Relaxed structures from a DFT study of a free-standing 0.49 nm diameter [0001] nanowire of Ru (P63/mmc); 6 atoms per repeat

They can include metastable forms, forms that only their symmetry keeps from distorting, and reference structures, such as a clean host or a free molecule. Many lattices were held, and may come from another functional.

A wire (6 Ru atoms), relaxed in PBEsol:
6
Lattice="4.2646 0 0 0 14.1 0 0 -7.05 12.211" pbc="T F F"
Ru 1.071 3.3 4.701
Ru 3.204 2.418 5.212
Ru 3.203 4.853 5.594
Ru 1.071 4.854 6.613
Ru 1.071 2.421 7.003
Ru 3.204 3.305 7.511

A wire (6 Ru atoms), relaxed in PBEsol:
6
Lattice="4.2646 0 0 0 14.1 0 0 -7.05 12.211" pbc="T F F"
Ru 1.066 3.525 4.697
Ru 3.198 2.305 5.401
Ru 3.198 4.745 5.401
Ru 1.066 2.305 6.81
Ru 1.066 4.745 6.81
Ru 3.198 3.525 7.514

A wire (6 Ru atoms), relaxed in r2SCAN:
6
Lattice="4.2646 0 0 0 14.1 0 0 -7.05 12.211" pbc="T F F"
Ru 1.071 3.294 4.692
Ru 3.204 2.413 5.202
Ru 3.203 4.864 5.595
Ru 1.071 4.865 6.612
Ru 1.072 2.416 7.013
Ru 3.204 3.298 7.52

A wire (6 Ru atoms, net moment 3 μB), relaxed in r2SCAN:
6
Lattice="4.2646 0 0 0 14.1 0 0 -7.05 12.211" pbc="T F F"
Ru 1.071 3.295 4.693
Ru 3.204 2.414 5.203
Ru 3.203 4.862 5.595
Ru 1.071 4.863 6.612
Ru 1.072 2.417 7.011
Ru 3.204 3.299 7.518
